Relaxed structures from a DFT study of Si(CH3)(OC(CF3)(CHC(CF3)(O))) adsorbed on Cu(111)

They can include metastable forms and reference structures, such as a clean host or a free molecule. Learned potentials proposed many of the starting structures, and made any amorphous part.

A slab (C6Cu100F6H4O2Si), relaxed in rev-vdW-DF2 with the first 50 atoms held:
119
Lattice="12.7551 0 0 -6.3776 11.0463 0 0 0 25" pbc="T T F"
Cu 1.275 0.736 6
Cu 3.826 0.736 6
Cu 6.378 0.736 6
Cu 8.929 0.736 6
Cu 11.48 0.736 6
Cu 0 2.946 6
Cu 2.551 2.946 6
Cu 5.102 2.946 6
Cu 7.653 2.946 6
Cu 10.204 2.946 6
Cu -1.276 5.155 6
Cu 1.275 5.155 6
Cu 3.826 5.155 6
Cu 6.378 5.155 6
Cu 8.929 5.155 6
Cu -2.551 7.364 6
Cu 0 7.364 6
Cu 2.551 7.364 6
Cu 5.102 7.364 6
Cu 7.653 7.364 6
Cu -3.827 9.573 6
Cu -1.276 9.573 6
Cu 1.275 9.573 6
Cu 3.826 9.573 6
Cu 6.378 9.573 6
Cu 0 0 8.083
Cu 2.551 0 8.083
Cu 5.102 0 8.083
Cu 7.653 0 8.083
Cu 10.204 0 8.083
Cu -1.276 2.209 8.083
Cu 1.276 2.209 8.083
Cu 3.826 2.209 8.083
Cu 6.378 2.209 8.083
Cu 8.929 2.209 8.083
Cu -2.551 4.418 8.083
Cu 0 4.418 8.083
Cu 2.551 4.418 8.083
Cu 5.102 4.418 8.083
Cu 7.653 4.418 8.083
Cu -3.827 6.628 8.083
Cu -1.276 6.628 8.083
Cu 1.275 6.628 8.083
Cu 3.826 6.628 8.083
Cu 6.378 6.628 8.083
Cu -5.102 8.837 8.083
Cu -2.551 8.837 8.083
Cu 0 8.837 8.083
Cu 2.551 8.837 8.083
Cu 5.102 8.837 8.083
Cu 2.554 1.478 10.109
Cu 7.64 1.476 10.143
Cu 1.253 3.685 10.14
Cu 3.809 3.683 10.15
Cu 6.368 3.692 10.137
Cu 2.552 5.901 10.131
Cu 5.095 5.897 10.141
Cu 7.645 5.894 10.137
Cu -3.834 8.1 10.144
Cu -1.281 8.106 10.146
Cu 1.27 8.101 10.141
Cu 3.828 8.11 10.14
Cu 6.368 8.114 10.146
Cu -5.109 10.319 10.14
Cu -0.013 10.313 10.147
Cu 2.547 10.314 10.139
Cu -0.021 1.485 10.195
Cu 5.089 1.477 10.155
Cu 10.214 1.479 10.206
Cu -1.295 3.668 10.227
Cu 8.935 3.665 10.174
Cu -2.541 5.877 10.174
Cu -0.021 5.883 10.166
Cu -2.562 10.312 10.154
Cu 5.099 10.341 10.171
Cu 1.339 0.699 12.178
Cu 3.829 0.729 12.232
Cu 6.343 0.734 12.219
Cu 8.853 0.701 12.181
Cu 7.572 2.948 12.199
Cu 2.544 2.967 12.213
Cu 5.072 2.953 12.205
Cu 1.322 5.21 12.178
Cu 3.827 5.167 12.209
Cu 6.35 5.168 12.208
Cu 8.876 5.172 12.174
Cu -2.564 7.383 12.194
Cu -0.001 7.386 12.203
Cu 2.549 7.381 12.2
Cu 5.09 7.368 12.203
Cu 7.635 7.37 12.2
Cu -3.829 9.563 12.221
Cu -1.287 9.574 12.219
Cu 1.245 9.567 12.201
Cu 3.8 9.56 12.178
Cu 6.376 9.566 12.207
Cu 10.065 2.909 12.333
Cu 0.062 3.008 12.282
Cu -1.268 5.199 12.287
Cu 11.48 0.704 12.36
O -0.909 4.025 14.023
Si 1.352 1.926 14.111
C 11.509 1.035 14.405
C 10.728 3.457 14.447
C 10.476 2.081 14.499
O -0.005 1.458 14.945
H 9.5 1.781 14.89
F -2.992 5.631 14.858
F 3.525 10.361 14.882
F 5.651 9.847 15.097
H 3.455 2.747 15.171
C 4.752 10.853 15.227
C 9.817 4.348 15.298
F 8.544 3.887 15.37
C 2.449 2.478 15.518
H 1.986 3.352 16.004
H 2.519 1.667 16.261
F 11.06 0.092 16.555
F -2.452 4.395 16.564

A slab (C6Cu100F6H4O2Si), relaxed in rev-vdW-DF2 with the first 50 atoms held:
119
Lattice="12.7551 0 0 -6.3776 11.0463 0 0 0 25" pbc="T T F"
Cu 1.275 0.736 6
Cu 3.826 0.736 6
Cu 6.378 0.736 6
Cu 8.929 0.736 6
Cu 11.48 0.736 6
Cu 0 2.946 6
Cu 2.551 2.946 6
Cu 5.102 2.946 6
Cu 7.653 2.946 6
Cu 10.204 2.946 6
Cu -1.276 5.155 6
Cu 1.275 5.155 6
Cu 3.826 5.155 6
Cu 6.378 5.155 6
Cu 8.929 5.155 6
Cu -2.551 7.364 6
Cu 0 7.364 6
Cu 2.551 7.364 6
Cu 5.102 7.364 6
Cu 7.653 7.364 6
Cu -3.827 9.573 6
Cu -1.276 9.573 6
Cu 1.275 9.573 6
Cu 3.826 9.573 6
Cu 6.378 9.573 6
Cu 0 0 8.083
Cu 2.551 0 8.083
Cu 5.102 0 8.083
Cu 7.653 0 8.083
Cu 10.204 0 8.083
Cu -1.276 2.209 8.083
Cu 1.276 2.209 8.083
Cu 3.826 2.209 8.083
Cu 6.378 2.209 8.083
Cu 8.929 2.209 8.083
Cu -2.551 4.418 8.083
Cu 0 4.418 8.083
Cu 2.551 4.418 8.083
Cu 5.102 4.418 8.083
Cu 7.653 4.418 8.083
Cu -3.827 6.628 8.083
Cu -1.276 6.628 8.083
Cu 1.275 6.628 8.083
Cu 3.826 6.628 8.083
Cu 6.378 6.628 8.083
Cu -5.102 8.837 8.083
Cu -2.551 8.837 8.083
Cu 0 8.837 8.083
Cu 2.551 8.837 8.083
Cu 5.102 8.837 8.083
Cu 2.545 1.473 10.145
Cu 7.647 1.474 10.147
Cu 10.2 1.472 10.143
Cu 3.822 3.691 10.147
Cu 8.921 3.685 10.143
Cu 5.097 5.898 10.145
Cu 7.642 5.899 10.143
Cu -3.825 8.102 10.146
Cu 3.818 8.101 10.126
Cu 6.372 8.103 10.148
Cu -5.11 10.312 10.137
Cu -0.001 10.306 10.15
Cu 2.548 10.308 10.119
Cu 5.093 10.303 10.141
Cu -0.003 1.489 10.163
Cu 5.098 1.475 10.152
Cu -1.267 3.694 10.164
Cu 1.265 3.693 10.162
Cu 6.372 3.687 10.152
Cu -2.547 5.89 10.16
Cu -0.004 5.914 10.2
Cu 2.541 5.905 10.17
Cu -1.252 8.086 10.206
Cu 1.248 8.086 10.195
Cu -2.55 10.304 10.152
Cu 1.28 0.713 12.209
Cu 3.82 0.742 12.213
Cu 8.914 0.75 12.213
Cu 11.457 0.711 12.197
Cu 6.366 0.757 12.216
Cu -0.014 2.839 12.239
Cu 2.58 2.928 12.186
Cu 10.157 2.926 12.18
Cu 5.1 2.951 12.218
Cu 7.633 2.95 12.215
Cu -1.388 5.196 12.217
Cu 1.36 5.212 12.206
Cu 3.851 5.158 12.22
Cu 6.367 5.16 12.217
Cu 8.877 5.154 12.202
Cu -2.602 7.382 12.207
Cu 2.602 7.386 12.249
Cu 5.11 7.367 12.219
Cu 7.631 7.37 12.212
Cu -3.848 9.58 12.197
Cu -1.288 9.602 12.206
Cu 1.279 9.641 12.202
Cu 3.824 9.578 12.197
Cu 6.368 9.573 12.206
Cu -0.037 7.383 12.539
O -0.01 4.45 13.538
Si 2.29 8.793 14.127
C 0.003 7.331 14.628
C 0.129 4.777 14.841
F -1.331 9.342 14.813
F -2.373 7.408 14.935
H 4.272 10.075 14.968
O 1.129 8.121 15.093
C -1.206 8.046 15.24
F 1.443 2.869 15.345
C 0.138 6.019 15.347
C 3.435 9.523 15.416
F -0.722 2.69 15.573
C 0.322 3.554 15.714
H 3.836 8.71 16.042
H 2.858 10.203 16.061
H 0.297 6.106 16.425
F -1.154 8.119 16.595
F 0.439 3.844 17.023

A slab (C6Cu100F6H4O2Si), relaxed in rev-vdW-DF2 with the first 50 atoms held:
119
Lattice="12.7551 0 0 -6.3776 11.0463 0 0 0 25" pbc="T T F"
Cu 1.275 0.736 6
Cu 3.826 0.736 6
Cu 6.378 0.736 6
Cu 8.929 0.736 6
Cu 11.48 0.736 6
Cu 0 2.946 6
Cu 2.551 2.946 6
Cu 5.102 2.946 6
Cu 7.653 2.946 6
Cu 10.204 2.946 6
Cu -1.276 5.155 6
Cu 1.275 5.155 6
Cu 3.826 5.155 6
Cu 6.378 5.155 6
Cu 8.929 5.155 6
Cu -2.551 7.364 6
Cu 0 7.364 6
Cu 2.551 7.364 6
Cu 5.102 7.364 6
Cu 7.653 7.364 6
Cu -3.827 9.573 6
Cu -1.276 9.573 6
Cu 1.275 9.573 6
Cu 3.826 9.573 6
Cu 6.378 9.573 6
Cu 0 0 8.083
Cu 2.551 0 8.083
Cu 5.102 0 8.083
Cu 7.653 0 8.083
Cu 10.204 0 8.083
Cu -1.276 2.209 8.083
Cu 1.276 2.209 8.083
Cu 3.826 2.209 8.083
Cu 6.378 2.209 8.083
Cu 8.929 2.209 8.083
Cu -2.551 4.418 8.083
Cu 0 4.418 8.083
Cu 2.551 4.418 8.083
Cu 5.102 4.418 8.083
Cu 7.653 4.418 8.083
Cu -3.827 6.628 8.083
Cu -1.276 6.628 8.083
Cu 1.275 6.628 8.083
Cu 3.826 6.628 8.083
Cu 6.378 6.628 8.083
Cu -5.102 8.837 8.083
Cu -2.551 8.837 8.083
Cu 0 8.837 8.083
Cu 2.551 8.837 8.083
Cu 5.102 8.837 8.083
Cu -0.001 1.486 10.142
Cu 10.198 1.483 10.144
Cu -1.288 3.69 10.146
Cu 1.263 3.689 10.145
Cu 3.822 3.682 10.131
Cu 6.378 3.679 10.111
Cu -2.554 5.896 10.147
Cu -0.013 5.897 10.144
Cu 2.542 5.888 10.146
Cu -3.827 8.1 10.138
Cu 1.267 8.1 10.143
Cu 3.823 8.098 10.144
Cu 6.375 8.103 10.144
Cu -5.099 10.32 10.143
Cu 2.546 10.318 10.139
Cu 5.101 10.318 10.141
Cu 2.563 1.475 10.166
Cu 5.111 1.453 10.212
Cu 7.628 1.474 10.171
Cu 8.908 3.676 10.158
Cu 5.098 5.883 10.153
Cu 7.648 5.883 10.151
Cu -1.278 8.138 10.188
Cu -2.53 10.325 10.212
Cu -0.014 10.314 10.191
Cu 8.97 0.749 12.187
Cu 11.478 0.748 12.207
Cu 1.229 0.751 12.193
Cu -0.021 2.963 12.21
Cu 2.513 3.005 12.199
Cu 5.061 3.007 12.171
Cu 10.195 2.963 12.215
Cu -1.289 5.163 12.214
Cu 1.253 5.17 12.217
Cu 3.807 5.175 12.219
Cu 6.372 5.176 12.214
Cu 8.928 5.164 12.217
Cu 0 7.349 12.207
Cu 2.557 7.349 12.204
Cu -2.563 7.36 12.21
Cu 5.099 7.367 12.21
Cu 7.639 7.358 12.201
Cu -3.864 9.545 12.165
Cu 1.326 9.524 12.172
Cu 3.851 9.569 12.19
Cu 6.365 9.574 12.198
Cu 6.479 0.662 12.348
Cu 3.775 0.816 12.273
Cu 7.649 2.977 12.269
Cu -1.274 9.548 12.391
Si 6.226 2.983 14.143
O 3.413 0.484 14.238
C 6.42 0.284 14.392
C -0.957 10.247 14.557
C -2.337 10.494 14.656
F 1.786 9.712 14.782
F 8.714 0.785 14.952
O 6.045 1.533 14.956
H -0.596 9.315 14.999
F -4.447 9.408 15.04
C 1.322 10.947 15.14
H 6.181 5.247 15.172
C 6.151 4.213 15.545
F -2.651 8.246 15.501
C -3.171 9.5 15.489
H 5.219 4.061 16.112
H 6.999 4.05 16.228
F 1.109 10.895 16.479
F -3.23 9.927 16.773

A slab (C6Cu100F6H4O2Si), relaxed in rev-vdW-DF2 with the first 50 atoms held:
119
Lattice="12.7551 0 0 -6.3776 11.0463 0 0 0 25" pbc="T T F"
Cu 1.275 0.736 6
Cu 3.826 0.736 6
Cu 6.378 0.736 6
Cu 8.929 0.736 6
Cu 11.48 0.736 6
Cu 0 2.946 6
Cu 2.551 2.946 6
Cu 5.102 2.946 6
Cu 7.653 2.946 6
Cu 10.204 2.946 6
Cu -1.276 5.155 6
Cu 1.275 5.155 6
Cu 3.826 5.155 6
Cu 6.378 5.155 6
Cu 8.929 5.155 6
Cu -2.551 7.364 6
Cu 0 7.364 6
Cu 2.551 7.364 6
Cu 5.102 7.364 6
Cu 7.653 7.364 6
Cu -3.827 9.573 6
Cu -1.276 9.573 6
Cu 1.275 9.573 6
Cu 3.826 9.573 6
Cu 6.378 9.573 6
Cu 0 0 8.083
Cu 2.551 0 8.083
Cu 5.102 0 8.083
Cu 7.653 0 8.083
Cu 10.204 0 8.083
Cu -1.276 2.209 8.083
Cu 1.276 2.209 8.083
Cu 3.826 2.209 8.083
Cu 6.378 2.209 8.083
Cu 8.929 2.209 8.083
Cu -2.551 4.418 8.083
Cu 0 4.418 8.083
Cu 2.551 4.418 8.083
Cu 5.102 4.418 8.083
Cu 7.653 4.418 8.083
Cu -3.827 6.628 8.083
Cu -1.276 6.628 8.083
Cu 1.275 6.628 8.083
Cu 3.826 6.628 8.083
Cu 6.378 6.628 8.083
Cu -5.102 8.837 8.083
Cu -2.551 8.837 8.083
Cu 0 8.837 8.083
Cu 2.551 8.837 8.083
Cu 5.102 8.837 8.083
Cu 5.1 1.479 10.141
Cu -1.297 3.672 10.125
Cu 1.275 3.688 10.12
Cu 3.825 3.689 10.142
Cu -2.552 5.892 10.142
Cu -0.005 5.879 10.149
Cu 2.547 5.888 10.148
Cu 5.095 5.89 10.14
Cu 7.641 5.901 10.141
Cu -3.833 8.107 10.149
Cu -1.281 8.099 10.146
Cu 1.275 8.099 10.135
Cu 3.82 8.104 10.136
Cu 6.364 8.11 10.145
Cu -2.556 10.315 10.148
Cu -0.004 10.307 10.139
Cu -0.027 1.469 10.17
Cu 2.538 1.481 10.151
Cu 7.676 1.478 10.204
Cu 6.398 3.674 10.175
Cu 8.925 3.683 10.173
Cu -5.112 10.321 10.15
Cu 2.547 10.332 10.167
Cu 5.089 10.342 10.174
Cu 10.197 1.479 10.261
Cu 1.284 0.745 12.219
Cu 3.811 0.741 12.207
Cu 6.333 0.712 12.172
Cu 0.057 2.991 12.154
Cu 2.558 2.959 12.215
Cu 5.081 2.955 12.193
Cu -1.294 5.189 12.22
Cu 1.287 5.167 12.224
Cu 3.822 5.16 12.213
Cu 6.358 5.185 12.209
Cu 8.9 5.251 12.187
Cu -2.559 7.388 12.214
Cu -0.013 7.36 12.197
Cu 2.536 7.353 12.207
Cu 5.089 7.358 12.203
Cu 7.634 7.394 12.213
Cu 1.23 9.527 12.194
Cu 3.815 9.519 12.177
Cu -3.832 9.584 12.21
Cu -1.298 9.569 12.209
Cu 6.38 9.569 12.188
Cu 8.888 0.616 12.342
Cu 7.622 2.988 12.274
Cu 10.196 3.064 12.285
Cu 11.514 0.745 12.37
O 8.827 2.745 14.004
Si -0.915 3.64 14.11
C 11.232 0.959 14.408
C 8.749 1.498 14.44
C 9.81 0.587 14.509
F 6.388 1.781 14.854
O -1.267 2.248 14.946
F 5.542 9.756 14.893
H 3.201 10.646 14.916
F 0.67 0.296 15.11
C 12.104 0.02 15.236
H -0.447 5.849 15.167
C 7.517 1.171 15.291
F 0.885 10.886 15.362
C -0.744 4.853 15.52
H -1.71 4.927 16.043
H 0.005 4.475 16.233
F 11.818 0.104 16.562
F 7.727 1.611 16.558
